Relaxed structures: Im-3m W(110) on Fm-3m ThGe(100)

8 cells of W(110) on 3 of ThGe(100), with [001] along [001]; the film is strained by +2.0% and −3.9% in the plane and +0.9% along its normal. The learned potential PET-MAD placed the film on the substrate, for up to three pairs of terminations. DFT then relaxed up to 6 Å on each side of the interface, with the rest of the substrate held and the rest of the film rigid, and the same atoms of each slab alone.

The interface (Ge12Th12W48), relaxed in r2SCAN+rVV10:
72
Lattice="4.2951 4.2951 0 -8.5902 4.2951 0 0 0 36" pbc="T T F"
Ge -8.583 4.295 6.531
Ge -4.288 4.295 6.531
Ge 0.007 4.295 6.531
Th -2.142 2.148 6.7
Th -6.438 6.444 6.7
Th -2.142 6.444 6.7
Th 0.002 0.004 9.65
Ge -2.149 2.153 9.632
Ge 2.146 2.153 9.632
Th -4.293 4.299 9.65
Th 0.002 4.299 9.65
Ge -2.15 6.448 9.632
Th 2.149 2.152 12.642
Ge -4.276 4.284 12.614
Ge -0.018 4.315 12.614
Ge 0.001 0.004 12.68
Th -2.151 2.156 12.674
Th -2.143 6.442 12.674
Ge 2.149 2.152 15.549
Th 0.063 4.249 15.598
Th -4.357 4.349 15.599
Th 0.001 0.004 15.673
Ge -2.142 2.154 16.105
Ge -2.152 6.444 16.105
W 2.148 2.151 18.103
W -0.553 2.664 18.279
W -3.243 3.245 18.33
W -5.932 3.744 18.283
W 1.637 4.853 18.283
W -1.051 5.351 18.33
W -3.741 5.933 18.279
W 0 0.003 18.482
W -1.613 1.616 20.527
W -4.295 2.151 20.53
W 0.549 3.749 20.529
W -2.147 4.298 20.531
W -4.843 4.847 20.529
W -2.681 6.98 20.527
W 1.088 1.092 20.552
W 3.207 3.209 20.552
W 0 0.003 22.787
W 2.148 2.151 22.792
W -0.539 2.691 22.783
W -3.22 3.222 22.781
W -5.901 3.76 22.782
W 1.607 4.836 22.782
W -1.074 5.375 22.781
W -3.755 5.906 22.783
W 1.074 1.077 25.033
W -1.61 1.614 25.033
W -4.295 2.151 25.033
W 3.222 3.225 25.033
W 0.538 3.762 25.033
W -2.147 4.298 25.033
W -4.831 4.835 25.033
W -2.684 6.983 25.033
W 0.004 0.005 27.276
W 2.151 2.153 27.276
W -0.533 2.69 27.276
W -3.217 3.227 27.276
W -5.902 3.764 27.276
W 1.615 4.837 27.276
W -1.07 5.374 27.276
W -3.754 5.911 27.276
W 1.078 1.079 29.454
W -1.606 1.616 29.454
W -4.29 2.153 29.454
W 3.226 3.227 29.454
W 0.542 3.764 29.454
W -2.143 4.301 29.454
W -4.827 4.837 29.454
W -2.68 6.985 29.454

The strained slab of Im-3m W(110) alone (W48), relaxed in r2SCAN+rVV10:
48
Lattice="4.2951 4.2951 0 -8.5902 4.2951 0 0 0 25.6" pbc="T T F"
W -0.002 0.002 7.258
W 2.145 2.15 7.258
W -0.539 2.687 7.258
W -3.224 3.224 7.258
W -5.908 3.761 7.258
W 1.608 4.834 7.258
W -1.076 5.371 7.258
W -3.76 5.908 7.258
W 1.071 1.076 9.426
W -1.614 1.613 9.426
W -4.298 2.15 9.426
W 3.218 3.223 9.426
W 0.534 3.76 9.425
W -2.151 4.297 9.426
W -4.835 4.834 9.426
W -2.687 6.981 9.426
W -0.003 0.002 11.683
W 2.145 2.15 11.683
W -0.54 2.687 11.683
W -3.224 3.224 11.683
W -5.909 3.76 11.683
W 1.608 4.834 11.683
W -1.077 5.371 11.683
W -3.761 5.908 11.683
W 1.071 1.076 13.931
W -1.614 1.613 13.931
W -4.298 2.15 13.931
W 3.218 3.224 13.931
W 0.534 3.761 13.931
W -2.151 4.298 13.931
W -4.835 4.834 13.931
W -2.688 6.982 13.931
W 0 0.004 16.174
W 2.148 2.152 16.174
W -0.537 2.689 16.174
W -3.221 3.226 16.174
W -5.906 3.763 16.174
W 1.611 4.836 16.174
W -1.074 5.373 16.174
W -3.758 5.91 16.174
W 1.075 1.078 18.352
W -1.61 1.615 18.352
W -4.294 2.152 18.352
W 3.222 3.226 18.352
W 0.538 3.763 18.352
W -2.147 4.3 18.352
W -4.831 4.836 18.352
W -2.684 6.984 18.352
